Relaxed structures from a DFT study of a vacancy on an inner site of N in free-standing monolayer MoSi2N4

They can include metastable forms and reference structures, such as a clean host or a free molecule. Learned potentials proposed many of the starting structures, and made any amorphous part.

A slab (Mo36N143Si72, charge +1), relaxed in HSE06:
251
Lattice="17.2989 0 0 -8.6494 14.9813 0 0 0 23" pbc="T T F"
N 1.438 0.835 8.046
N 4.322 0.834 8.047
N 7.207 0.833 8.045
N 10.092 0.833 8.045
N 12.976 0.834 8.047
N 15.861 0.834 8.046
N 0 3.325 8.046
N 2.884 3.33 8.039
N 5.766 3.33 8.044
N 8.649 3.329 8.044
N 11.533 3.33 8.044
N 14.415 3.33 8.039
N -1.442 5.823 8.047
N 1.442 5.823 8.047
N 4.325 5.826 8.044
N 7.208 5.826 8.044
N 10.091 5.826 8.044
N 12.974 5.826 8.044
N -2.883 8.322 8.045
N 0 8.32 8.047
N 2.883 8.322 8.045
N 5.766 8.323 8.044
N 8.649 8.323 8.044
N 11.533 8.323 8.044
N -4.326 10.82 8.045
N -1.442 10.82 8.045
N 1.442 10.82 8.045
N 4.326 10.82 8.044
N 7.208 10.82 8.044
N 10.091 10.82 8.044
N -5.769 13.318 8.047
N -2.885 13.318 8.047
N 0 13.317 8.045
N 2.885 13.318 8.047
N 5.769 13.318 8.047
N 8.65 13.315 8.039
Si 0 1.665 8.547
Si 2.882 1.667 8.524
Si 5.767 1.666 8.535
Si 8.649 1.665 8.534
Si 11.532 1.666 8.534
Si 14.417 1.667 8.523
Si -1.443 4.16 8.524
Si 1.443 4.16 8.524
Si 4.327 4.163 8.533
Si 7.209 4.162 8.534
Si 10.09 4.162 8.534
Si 12.972 4.163 8.532
Si -2.885 6.659 8.534
Si 0 6.657 8.537
Si 2.885 6.659 8.534
Si 5.767 6.659 8.534
Si 8.649 6.658 8.535
Si 11.531 6.659 8.534
Si -4.325 9.155 8.534
Si -1.442 9.155 8.535
Si 1.442 9.155 8.535
Si 4.325 9.155 8.534
Si 7.208 9.154 8.534
Si 10.091 9.154 8.534
Si 8.649 11.649 8.533
Si -5.767 11.651 8.534
Si -2.884 11.652 8.535
Si 0 11.652 8.535
Si 2.884 11.652 8.535
Si 5.767 11.651 8.534
Si -7.21 14.149 8.524
Si -4.326 14.15 8.537
Si -1.442 14.15 8.535
Si 1.442 14.149 8.535
Si 4.326 14.15 8.536
Si 7.21 14.149 8.523
N 0 1.665 10.293
N 2.87 1.68 10.267
N 5.764 1.665 10.272
N 8.649 1.665 10.271
N 11.534 1.665 10.272
N 14.429 1.68 10.266
N -1.448 4.142 10.266
N 1.448 4.142 10.267
N 4.324 4.161 10.272
N 7.208 4.162 10.272
N 10.091 4.162 10.271
N 12.975 4.161 10.271
N 0 6.648 10.274
N -2.883 6.656 10.272
N 2.883 6.656 10.272
N 5.766 6.658 10.272
N 8.649 6.658 10.272
N 11.533 6.658 10.271
N -4.325 9.155 10.271
N -1.442 9.153 10.272
N 1.442 9.153 10.272
N 4.325 9.155 10.271
N 7.208 9.155 10.271
N 10.091 9.155 10.271
N -5.768 11.653 10.272
N -2.885 11.653 10.272
N 0 11.652 10.272
N 2.885 11.653 10.272
N 5.768 11.653 10.272
N 8.649 11.653 10.271
N -7.228 14.153 10.266
N -4.334 14.154 10.274
N -1.444 14.15 10.272
N 1.444 14.15 10.272
N 4.334 14.154 10.274
N 7.228 14.153 10.266
Mo 2.868 0.009 11.501
Mo 5.763 0.002 11.502
Mo 8.649 0.001 11.502
Mo 11.536 0.002 11.501
Mo 14.431 0.009 11.5
Mo 1.444 2.499 11.502
Mo 4.324 2.499 11.503
Mo 7.208 2.497 11.502
Mo 10.091 2.497 11.502
Mo 12.974 2.499 11.502
Mo 15.854 2.499 11.501
Mo 0 4.976 11.501
Mo 2.885 4.992 11.503
Mo 5.767 4.994 11.502
Mo 8.649 4.994 11.502
Mo 11.532 4.994 11.502
Mo 14.414 4.992 11.502
Mo -4.325 7.49 11.502
Mo -1.442 7.487 11.501
Mo 1.442 7.487 11.502
Mo 4.325 7.49 11.502
Mo 7.208 7.491 11.502
Mo 10.091 7.491 11.502
Mo -5.767 9.988 11.502
Mo -2.884 9.987 11.501
Mo 0 9.986 11.501
Mo 2.884 9.987 11.501
Mo 5.767 9.987 11.502
Mo 8.649 9.987 11.502
Mo -4.328 12.486 11.501
Mo -1.443 12.485 11.501
Mo 1.443 12.485 11.501
Mo 4.328 12.486 11.501
Mo 7.21 12.484 11.502
Mo 10.089 12.484 11.502
Mo 8.649 14.978 11.501
N 2.871 1.673 12.726
N 5.765 1.665 12.732
N 8.649 1.665 12.733
N 11.534 1.665 12.732
N 14.428 1.672 12.726
N -1.442 4.147 12.726
N 1.442 4.147 12.726
N 4.326 4.162 12.734
N 7.208 4.161 12.733
N 10.091 4.161 12.733
N 12.973 4.162 12.734
N 0 6.647 12.729
N -2.882 6.657 12.732
N 2.882 6.657 12.732
N 5.766 6.658 12.733
N 8.649 6.658 12.733
N 11.533 6.658 12.733
N -4.325 9.155 12.732
N -1.441 9.153 12.731
N 1.441 9.153 12.731
N 4.325 9.155 12.732
N 7.208 9.156 12.733
N 10.091 9.156 12.733
N -5.767 11.654 12.732
N -2.885 11.654 12.731
N 0 11.652 12.731
N 2.885 11.654 12.731
N 5.767 11.654 12.732
N 8.649 11.651 12.734
N -7.221 14.156 12.726
N -4.335 14.155 12.729
N -1.444 14.15 12.731
N 1.444 14.15 12.731
N 4.334 14.155 12.729
N 7.221 14.156 12.726
Si 0 1.665 14.402
Si 2.888 1.671 14.464
Si 5.767 1.666 14.469
Si 8.649 1.665 14.469
Si 11.532 1.666 14.469
Si 14.411 1.671 14.463
Si -1.449 4.162 14.463
Si 1.449 4.162 14.464
Si 4.33 4.164 14.471
Si 7.209 4.162 14.47
Si 10.09 4.162 14.47
Si 12.969 4.164 14.47
Si -2.885 6.658 14.469
Si 0 6.657 14.465
Si 2.885 6.658 14.469
Si 5.768 6.659 14.47
Si 8.649 6.658 14.47
Si 11.531 6.659 14.47
Si -4.325 9.155 14.469
Si -1.442 9.155 14.467
Si 1.442 9.155 14.467
Si 4.325 9.155 14.469
Si 7.208 9.154 14.47
Si 10.091 9.154 14.47
Si 8.649 11.646 14.47
Si -5.767 11.651 14.469
Si -2.884 11.652 14.467
Si 0 11.652 14.467
Si 2.883 11.652 14.467
Si 5.767 11.65 14.469
Si -7.211 14.142 14.463
Si -4.326 14.15 14.465
Si -1.442 14.149 14.467
Si 1.442 14.149 14.467
Si 4.326 14.15 14.464
Si 7.211 14.142 14.463
N 1.426 0.841 14.919
N 15.873 0.841 14.919
N 0 3.312 14.919
N 4.319 0.835 14.956
N 7.206 0.833 14.959
N 10.093 0.833 14.959
N 12.98 0.835 14.956
N 2.883 3.329 14.958
N 5.767 3.329 14.961
N 8.649 3.329 14.961
N 11.532 3.329 14.961
N 14.415 3.329 14.957
N -1.44 5.819 14.956
N 1.44 5.82 14.956
N 4.325 5.826 14.961
N 7.208 5.826 14.961
N 10.091 5.826 14.961
N 12.974 5.826 14.961
N -2.883 8.321 14.959
N 0 8.319 14.957
N 2.883 8.321 14.959
N 5.766 8.323 14.961
N 8.649 8.323 14.961
N 11.533 8.323 14.961
N -4.326 10.821 14.959
N -1.442 10.82 14.958
N 1.442 10.82 14.958
N 4.326 10.821 14.959
N 7.208 10.82 14.961
N 10.091 10.82 14.961
N -5.771 13.321 14.956
N -2.887 13.319 14.957
N 0 13.317 14.958
N 2.886 13.319 14.956
N 5.771 13.321 14.956
N 8.649 13.317 14.957

A slab (Mo36N143Si72, net moment 1 μB), relaxed in HSE06:
251
Lattice="17.2989 0 0 -8.6494 14.9813 0 0 0 23" pbc="T T F"
N 4.318 0.835 8.048
N 7.202 0.833 8.04
N 10.085 0.831 8.034
N 12.967 0.831 8.025
N 15.858 0.836 8.047
N -0.003 3.327 8.047
N 2.88 3.33 8.043
N 5.763 3.329 8.041
N 8.645 3.329 8.037
N 11.528 3.33 8.032
N 14.411 3.332 8.028
N -1.444 5.832 8.025
N 1.439 5.824 8.042
N 4.323 5.826 8.041
N 7.206 5.826 8.039
N 10.088 5.827 8.037
N 12.971 5.83 8.032
N -2.886 8.329 8.034
N -0.001 8.324 8.039
N 2.882 8.322 8.04
N 5.765 8.323 8.04
N 8.648 8.324 8.039
N 11.531 8.326 8.037
N -4.328 10.824 8.04
N -1.444 10.823 8.039
N 1.44 10.82 8.04
N 4.324 10.821 8.04
N 7.207 10.821 8.041
N 10.089 10.823 8.041
N -5.772 13.321 8.048
N -2.889 13.32 8.043
N -0.004 13.317 8.039
N 2.881 13.317 8.039
N 5.767 13.319 8.042
N 8.647 13.319 8.043
N 1.433 0.837 8.054
Si 2.876 1.668 8.539
Si 5.763 1.666 8.54
Si 8.645 1.665 8.534
Si 11.528 1.664 8.527
Si 14.409 1.666 8.525
Si -1.446 4.166 8.525
Si 1.436 4.16 8.542
Si 4.322 4.162 8.539
Si 7.205 4.162 8.536
Si 10.088 4.162 8.532
Si 12.97 4.164 8.527
Si -2.885 6.662 8.528
Si -0.003 6.659 8.534
Si 2.881 6.658 8.537
Si 5.765 6.659 8.537
Si 8.648 6.659 8.535
Si 11.53 6.661 8.533
Si -4.327 9.159 8.534
Si -1.443 9.157 8.534
Si 1.44 9.156 8.536
Si 4.324 9.156 8.537
Si 7.207 9.156 8.537
Si 10.089 9.157 8.536
Si -5.769 11.655 8.54
Si -2.886 11.654 8.537
Si -0.002 11.653 8.536
Si 2.882 11.653 8.536
Si 5.766 11.654 8.537
Si 8.648 11.654 8.539
Si -1.445 14.15 8.537
Si 1.439 14.149 8.534
Si -7.214 14.153 8.539
Si -4.329 14.151 8.543
Si 4.323 14.151 8.534
Si 7.206 14.154 8.542
Si -0.006 1.668 8.568
N -0.009 1.67 10.306
N 2.871 1.675 10.277
N 5.765 1.663 10.274
N 8.646 1.664 10.269
N 11.524 1.662 10.262
N 14.395 1.653 10.253
N 1.439 4.148 10.276
N -1.442 4.185 10.253
N 4.323 4.159 10.273
N 7.206 4.161 10.271
N 10.087 4.162 10.267
N 12.967 4.165 10.261
N -2.885 6.667 10.262
N 0.001 6.656 10.269
N 2.882 6.656 10.272
N 5.765 6.658 10.271
N 8.648 6.659 10.27
N 11.53 6.662 10.267
N -4.326 9.159 10.269
N -1.442 9.157 10.269
N 1.442 9.155 10.271
N 4.325 9.155 10.271
N 7.208 9.156 10.271
N 10.09 9.157 10.271
N -5.766 11.654 10.274
N -2.884 11.654 10.272
N -0.001 11.652 10.271
N 2.884 11.652 10.271
N 5.768 11.654 10.272
N 8.651 11.655 10.273
N -1.444 14.149 10.272
N 1.44 14.148 10.269
N 4.327 14.149 10.269
N -7.223 14.154 10.277
N -4.329 14.152 10.277
N 7.219 14.158 10.276
Mo 0.022 0.006 11.529
Mo 2.877 0.003 11.511
Mo 5.766 0 11.505
Mo 8.649 -0.001 11.501
Mo 11.532 0 11.498
Mo 14.421 0.003 11.498
Mo 1.448 2.475 11.529
Mo 4.326 2.495 11.508
Mo 7.207 2.496 11.503
Mo 10.087 2.496 11.498
Mo 12.962 2.497 11.489
Mo 15.817 2.519 11.469
Mo -2.889 5.004 11.489
Mo 0.001 4.987 11.498
Mo 2.883 4.99 11.502
Mo 5.766 4.993 11.503
Mo 8.648 4.994 11.5
Mo 11.529 4.996 11.495
Mo -4.326 7.494 11.498
Mo -1.442 7.491 11.498
Mo 1.441 7.489 11.5
Mo 4.324 7.49 11.502
Mo 7.207 7.491 11.502
Mo 10.09 7.492 11.5
Mo -5.766 9.988 11.503
Mo -2.883 9.988 11.501
Mo 0 9.987 11.501
Mo 2.883 9.987 11.501
Mo 5.767 9.988 11.502
Mo 8.65 9.988 11.503
Mo -7.206 12.484 11.508
Mo -4.325 12.485 11.505
Mo -1.442 12.484 11.502
Mo 1.442 12.484 11.501
Mo 4.326 12.486 11.5
Mo 7.211 12.486 11.502
N 2.892 1.662 12.743
N 5.769 1.663 12.736
N 8.65 1.664 12.732
N 11.53 1.664 12.728
N 14.404 1.675 12.712
N -1.457 4.166 12.712
N 1.449 4.154 12.724
N 4.326 4.162 12.735
N 7.208 4.161 12.733
N 10.09 4.162 12.729
N 12.97 4.164 12.722
N -2.884 6.661 12.728
N 0.001 6.654 12.729
N 2.882 6.656 12.732
N 5.766 6.658 12.733
N 8.649 6.658 12.731
N 11.532 6.659 12.729
N -4.324 9.155 12.732
N -1.441 9.154 12.731
N 1.442 9.154 12.731
N 4.325 9.155 12.733
N 7.208 9.155 12.733
N 10.091 9.155 12.733
N -5.764 11.651 12.736
N -2.882 11.652 12.734
N 0.001 11.651 12.732
N 2.884 11.652 12.731
N 5.767 11.654 12.732
N 8.65 11.65 12.735
N -7.201 14.142 12.743
N -4.325 14.149 12.739
N -1.441 14.148 12.734
N 1.443 14.149 12.731
N 7.218 14.146 12.724
N 4.329 14.151 12.729
Si 0.027 1.649 14.238
Si 14.425 1.669 14.44
Si -1.441 4.151 14.44
Si 2.888 1.66 14.478
Si 5.77 1.663 14.472
Si 8.655 1.663 14.466
Si 11.54 1.664 14.462
Si 1.447 4.152 14.455
Si 4.329 4.16 14.47
Si 7.211 4.16 14.467
Si 10.094 4.16 14.463
Si 12.976 4.16 14.456
Si -2.879 6.652 14.462
Si 0.001 6.651 14.462
Si 2.884 6.654 14.466
Si 5.768 6.658 14.467
Si 8.651 6.657 14.466
Si 11.535 6.656 14.463
Si -4.321 9.151 14.466
Si -1.438 9.151 14.465
Si 1.443 9.152 14.466
Si 4.326 9.154 14.467
Si 7.209 9.154 14.467
Si 10.094 9.153 14.467
Si -5.763 11.65 14.472
Si -2.879 11.649 14.468
Si 0.004 11.65 14.466
Si 8.653 11.649 14.47
Si 2.887 11.652 14.466
Si 5.771 11.654 14.466
Si -7.201 14.147 14.478
Si -4.32 14.146 14.473
Si -1.437 14.147 14.468
Si 1.447 14.148 14.465
Si 7.219 14.149 14.455
Si 4.332 14.152 14.462
N 1.431 0.839 14.927
N 15.895 0.849 14.869
N 0.004 3.289 14.869
N 14.419 3.327 14.949
N 4.33 0.829 14.975
N 7.213 0.83 14.965
N 10.098 0.832 14.962
N 12.988 0.835 14.957
N 2.888 3.326 14.965
N 5.77 3.328 14.966
N 8.653 3.328 14.963
N 11.536 3.328 14.958
N -1.437 5.813 14.956
N 1.442 5.815 14.96
N 4.327 5.825 14.965
N 7.21 5.825 14.964
N 10.093 5.825 14.961
N 12.977 5.823 14.958
N -2.879 8.317 14.962
N 0.003 8.316 14.961
N 2.884 8.319 14.963
N 5.768 8.322 14.964
N 8.651 8.322 14.964
N 11.535 8.32 14.963
N -4.321 10.816 14.965
N -1.438 10.816 14.963
N 1.445 10.818 14.963
N 4.328 10.821 14.963
N 7.21 10.819 14.965
N 10.094 10.817 14.966
N -5.761 13.314 14.975
N -2.878 13.314 14.966
N 0.005 13.315 14.963
N 2.89 13.318 14.961
N 5.776 13.322 14.96
N 8.654 13.314 14.965

A slab (Mo36N143Si72, charge -1, net moment 2 μB), relaxed in HSE06:
251
Lattice="17.2989 0 0 -8.6494 14.9813 0 0 0 23" pbc="T T F"
N 4.325 0.832 8.03
N 7.209 0.831 8.03
N 10.091 0.831 8.03
N 12.974 0.832 8.03
N 2.883 3.329 8.036
N 5.767 3.329 8.031
N 8.65 3.328 8.031
N 11.532 3.329 8.031
N 14.416 3.329 8.037
N -1.441 5.826 8.03
N 1.441 5.826 8.03
N 4.324 5.827 8.031
N 7.208 5.826 8.031
N 10.091 5.826 8.031
N 12.975 5.827 8.031
N -2.882 8.324 8.03
N 0 8.323 8.033
N 2.883 8.324 8.03
N 5.766 8.323 8.031
N 8.649 8.323 8.031
N 11.533 8.323 8.031
N -4.323 10.82 8.03
N -1.441 10.82 8.032
N 1.441 10.82 8.032
N 4.324 10.82 8.03
N 7.207 10.82 8.03
N 10.092 10.82 8.031
N -5.766 13.317 8.03
N -2.883 13.317 8.033
N 0 13.316 8.032
N 2.883 13.317 8.033
N 5.766 13.317 8.03
N 8.65 13.317 8.037
N 1.436 0.836 8.054
N 15.863 0.836 8.054
N 0 3.323 8.054
Si 2.881 1.664 8.546
Si 5.765 1.663 8.534
Si 8.65 1.663 8.534
Si 11.534 1.663 8.534
Si 14.418 1.664 8.546
Si -1.44 4.16 8.546
Si 1.44 4.16 8.546
Si 4.323 4.161 8.536
Si 7.207 4.16 8.535
Si 10.092 4.16 8.534
Si 12.976 4.16 8.535
Si -2.881 6.658 8.534
Si 0 6.657 8.537
Si 2.881 6.658 8.534
Si 5.765 6.658 8.534
Si 8.649 6.658 8.535
Si 11.534 6.658 8.534
Si -4.324 9.156 8.535
Si -1.441 9.155 8.536
Si 1.441 9.155 8.536
Si 4.324 9.156 8.534
Si 7.207 9.157 8.534
Si 10.092 9.156 8.534
Si -5.766 11.654 8.534
Si -2.883 11.653 8.536
Si 0 11.652 8.536
Si 2.883 11.653 8.536
Si 5.766 11.654 8.534
Si 8.65 11.654 8.535
Si -1.442 14.149 8.536
Si 1.442 14.149 8.536
Si -7.208 14.151 8.546
Si -4.326 14.15 8.537
Si 4.327 14.15 8.537
Si 7.208 14.151 8.546
Si 0 1.665 8.596
N 0.001 1.665 10.327
N 2.893 1.654 10.271
N 5.772 1.661 10.265
N 8.65 1.663 10.266
N 11.527 1.661 10.265
N 14.406 1.654 10.271
N -1.437 4.176 10.271
N 1.437 4.176 10.271
N 4.328 4.163 10.265
N 7.209 4.161 10.266
N 10.09 4.161 10.266
N 12.971 4.163 10.265
N -2.883 6.665 10.265
N 0 6.661 10.27
N 2.883 6.665 10.265
N 5.767 6.66 10.266
N 8.65 6.658 10.266
N 11.532 6.66 10.266
N -4.323 9.156 10.266
N -1.441 9.157 10.268
N 1.441 9.157 10.268
N 4.323 9.156 10.266
N 7.207 9.154 10.266
N 10.092 9.154 10.266
N -5.761 11.649 10.265
N 5.761 11.649 10.265
N 8.65 11.649 10.265
N -2.881 11.652 10.268
N 0 11.652 10.268
N 2.881 11.652 10.268
N -7.193 14.146 10.271
N -4.322 14.148 10.27
N -1.44 14.147 10.268
N 1.44 14.147 10.268
N 4.322 14.148 10.27
N 7.193 14.146 10.271
Mo 2.886 -0.001 11.504
Mo 8.649 -0.001 11.5
Mo 14.413 -0.001 11.504
Mo 1.466 2.511 11.519
Mo 4.333 2.496 11.495
Mo 7.21 2.496 11.498
Mo 10.089 2.496 11.498
Mo 12.966 2.496 11.495
Mo 15.834 2.51 11.52
Mo -2.886 5.001 11.495
Mo 0 4.997 11.504
Mo 2.886 5.002 11.495
Mo 5.768 4.995 11.497
Mo 8.649 4.994 11.497
Mo 11.531 4.995 11.497
Mo -4.325 7.493 11.498
Mo -1.441 7.494 11.5
Mo 1.441 7.494 11.5
Mo 4.325 7.493 11.498
Mo 7.208 7.491 11.497
Mo 10.091 7.491 11.497
Mo -5.764 9.987 11.498
Mo -2.882 9.988 11.5
Mo 0 9.989 11.5
Mo 2.882 9.988 11.5
Mo 5.764 9.987 11.498
Mo 8.649 9.986 11.497
Mo -7.203 12.478 11.495
Mo -4.322 12.483 11.5
Mo -1.441 12.484 11.5
Mo 1.441 12.484 11.5
Mo 4.322 12.483 11.5
Mo 7.203 12.478 11.495
Mo -2.881 14.979 11.5
Mo 2.881 14.979 11.5
Mo 8.65 14.954 11.519
N 2.911 1.671 12.725
N 5.771 1.663 12.731
N 8.649 1.664 12.731
N 11.528 1.663 12.731
N 14.388 1.67 12.725
N -1.461 4.183 12.725
N 1.461 4.183 12.725
N 4.329 4.164 12.726
N 7.209 4.162 12.728
N 10.09 4.162 12.728
N 12.97 4.164 12.726
N -2.884 6.663 12.731
N 0 6.663 12.734
N 2.884 6.663 12.731
N 5.767 6.659 12.728
N 8.649 6.658 12.728
N 11.532 6.659 12.728
N -4.324 9.156 12.731
N -1.441 9.157 12.732
N 1.441 9.157 12.732
N 4.324 9.156 12.731
N 7.207 9.154 12.728
N 10.091 9.154 12.728
N -5.763 11.649 12.731
N 5.763 11.649 12.731
N 8.649 11.647 12.726
N -2.881 11.652 12.732
N 0 11.652 12.732
N 2.881 11.652 12.732
N -7.199 14.122 12.725
N -4.321 14.147 12.734
N -1.44 14.148 12.732
N 1.44 14.148 12.732
N 4.321 14.147 12.734
N 7.199 14.122 12.724
Si -0.002 1.664 14.064
Si 2.869 1.665 14.451
Si 5.76 1.663 14.464
Si 8.649 1.664 14.463
Si 11.539 1.663 14.464
Si 14.429 1.665 14.451
Si -1.435 4.149 14.451
Si 1.435 4.149 14.451
Si 4.321 4.159 14.458
Si 7.206 4.16 14.46
Si 10.092 4.16 14.46
Si 12.978 4.159 14.458
Si -2.879 6.653 14.464
Si 0 6.652 14.466
Si 2.879 6.653 14.464
Si 5.764 6.658 14.46
Si 8.649 6.658 14.46
Si 11.534 6.658 14.46
Si -4.324 9.156 14.463
Si -1.441 9.154 14.465
Si 1.441 9.154 14.465
Si 4.324 9.156 14.463
Si 7.207 9.157 14.46
Si 10.091 9.157 14.46
Si -5.768 11.658 14.464
Si -2.884 11.653 14.465
Si 0 11.652 14.465
Si 2.884 11.653 14.465
Si 5.768 11.658 14.464
Si 8.649 11.656 14.458
Si -1.443 14.149 14.465
Si 1.443 14.149 14.465
Si -7.215 14.16 14.451
Si -4.33 14.152 14.466
Si 4.33 14.152 14.466
Si 7.215 14.16 14.451
N 1.402 0.855 14.854
N 15.895 0.854 14.855
N 0 3.283 14.854
N 4.318 0.834 14.97
N 7.206 0.833 14.966
N 10.092 0.832 14.966
N 12.98 0.834 14.97
N 2.884 3.33 14.96
N 5.766 3.329 14.963
N 8.649 3.329 14.964
N 11.533 3.329 14.964
N 14.415 3.33 14.96
N -1.44 5.819 14.97
N 1.439 5.82 14.97
N 4.325 5.826 14.963
N 7.208 5.826 14.963
N 10.091 5.826 14.963
N 12.974 5.826 14.964
N -2.883 8.322 14.966
N 0 8.322 14.968
N 2.883 8.322 14.966
N 5.766 8.323 14.964
N 8.649 8.323 14.963
N 11.533 8.323 14.964
N -4.326 10.821 14.966
N -1.442 10.82 14.967
N 1.442 10.82 14.967
N 4.325 10.821 14.966
N 7.208 10.82 14.963
N 10.091 10.82 14.963
N -5.771 13.322 14.97
N -2.884 13.317 14.968
N 0 13.317 14.967
N 2.884 13.317 14.968
N 5.771 13.322 14.97
N 8.649 13.316 14.96
